Relaxed structures from a DFT study of these cases:
- bulk polar (Pca21) Hf0.5Zr0.5O2; ordered alloy, stress-free
- bulk CsCl-type RuAl; stress-free
- a shorted capacitor of polar (Pca21) Hf0.5Zr0.5O2 (001) between RuAl(110) electrodes; 4 cation planes thick, ordered alloy, CsCl-type RuAl strained to fit the film, abrupt single-domain model

They can include metastable forms, forms that only their symmetry keeps from distorting, and reference structures, such as a clean host or a free molecule. Many lattices were held, and may come from another functional. Learned potentials proposed many of the starting structures, and made any amorphous part.

A periodic stack of film and electrode (30 Al, 12 Hf, 48 O, 30 Ru and 12 Zr atoms), relaxed in r2SCAN+rVV10 with its third lattice vector free:
132
Lattice="5.2453 0 0 0.0046 15.1053 0 -2.1813 1.6904 20.8268" pbc="T T T"
Zr 2.476 7.669 0.034
Hf 5.111 9.929 0.003
Hf 5.014 15.015 0.099
O 3.372 10.94 0.635
O 0.698 11.658 0.63
O 3.478 6.01 0.739
O 0.783 6.65 0.688
O 3.379 0.967 0.757
O 0.783 1.565 0.807
O 1.376 14.033 1.099
O 1.422 4.03 1.234
O 4.069 3.546 1.25
O 4.022 8.616 1.258
O 1.369 9.022 1.305
O 4.011 13.609 1.264
Hf 0.22 2.619 2.536
Zr 2.857 4.997 2.513
Hf 0.189 7.639 2.527
Hf 0.166 12.605 2.457
Zr 2.732 15.053 2.463
Zr 2.819 9.962 2.563
O 1.999 11.76 3
O 4.608 10.9 3.12
O 4.624 5.909 3.238
O 1.967 6.696 3.167
O 4.523 0.963 3.299
O 1.968 1.65 3.275
O 1.189 14.06 3.63
O 3.824 13.683 3.745
O 3.915 3.572 3.839
O 3.909 8.556 3.813
O 1.221 9.019 3.825
O 1.272 3.993 3.864
Zr 2.432 12.614 4.931
Hf -0.184 14.919 4.963
Zr 2.482 2.694 5.1
Hf -0.22 4.965 5.107
Zr 2.423 7.656 5.066
Hf -0.212 9.956 5.096
O 3.137 10.786 5.372
O 0.538 11.796 5.357
O 1.011 1.372 5.702
O 3.27 5.916 5.651
O 0.688 6.632 5.727
O 1.334 13.98 6.088
O 3.758 1.135 6.163
O 3.93 13.668 6.282
O 1.228 3.883 6.448
O 3.872 8.535 6.384
O 1.286 9.026 6.373
O 3.907 3.66 6.473
Hf 0.013 2.315 7.257
Hf 0.176 12.631 7.361
Hf 0.088 7.657 7.511
Zr 2.771 10.129 7.455
O -0.487 10.682 7.522
Zr 2.565 14.99 7.466
O 2.108 12.031 7.609
Zr 2.63 5.03 7.691
O 1.865 1.756 8.188
O -0.628 5.763 8.172
O 1.905 6.932 8.209
O 0.598 14.479 8.358
Ru 0.309 9.568 9.634
Al 2.965 1.882 9.728
Ru 3.943 14.577 9.665
Ru 0.278 2.156 9.828
Al -0.364 4.577 9.753
Ru 3.816 6.986 9.805
Ru 2.119 11.904 9.774
Al 1.267 7.124 10.003
Al 1.352 14.356 10.02
Ru 2.24 4.422 10.07
Al -0.547 12.024 10.138
Al 2.965 9.506 10.163
Ru 3.838 3.253 11.822
Ru 2.121 15.808 11.841
Ru 0.365 5.769 11.864
Al -0.532 8.27 11.906
Al 1.17 10.738 11.925
Al 3.022 13.322 11.903
Al -0.51 15.827 11.879
Al 1.17 3.198 12.022
Al 3.009 5.849 12.024
Ru 2.078 8.273 12.005
Ru 0.399 13.279 12.025
Ru 3.804 10.804 12.083
Al 2.988 1.991 13.919
Ru 0.36 1.942 13.986
Al -0.527 4.503 13.951
Ru 2.091 4.498 13.987
Ru -1.38 7.018 14.048
Al 1.218 7.01 14.031
Ru 0.303 9.52 14.016
Ru 2.111 12.022 14.006
Ru -1.349 14.576 13.982
Al 1.284 14.566 14.007
Al 2.926 9.475 14.114
Al -0.513 12.053 14.111
Ru -1.376 3.235 15.995
Al 1.204 10.764 16.018
Al -0.457 15.834 16.04
Ru 2.163 15.833 16.033
Al 1.236 3.238 16.059
Ru 0.365 5.746 16.095
Al 2.965 5.715 16.052
Al -0.551 8.271 16.119
Ru 0.403 13.319 16.11
Al 3.019 13.303 16.057
Ru 2.041 8.233 16.169
Ru -1.447 10.758 16.159
Al 2.905 2.13 17.912
Al -0.463 4.366 17.955
Ru -1.533 6.943 18.15
Ru 1.942 12.086 18.106
Ru -1.131 14.52 18.116
Al 1.507 14.602 18.1
Ru 0.367 1.908 18.164
Ru 2.13 4.567 18.216
Al 1.06 7.059 18.221
Al 3.016 9.353 18.169
Ru 0.323 9.622 18.153
Al -0.703 12.069 18.174
O -1.376 16.438 19.241
O 2.002 10.223 19.448
O -1.274 5.122 19.479
O -0.648 10.918 19.648
O 1.376 15.695 19.639
O 1.245 5.873 19.672
Zr 0.329 4.334 20.819
Hf 2.96 6.643 20.789
Zr 0.283 14.277 20.815
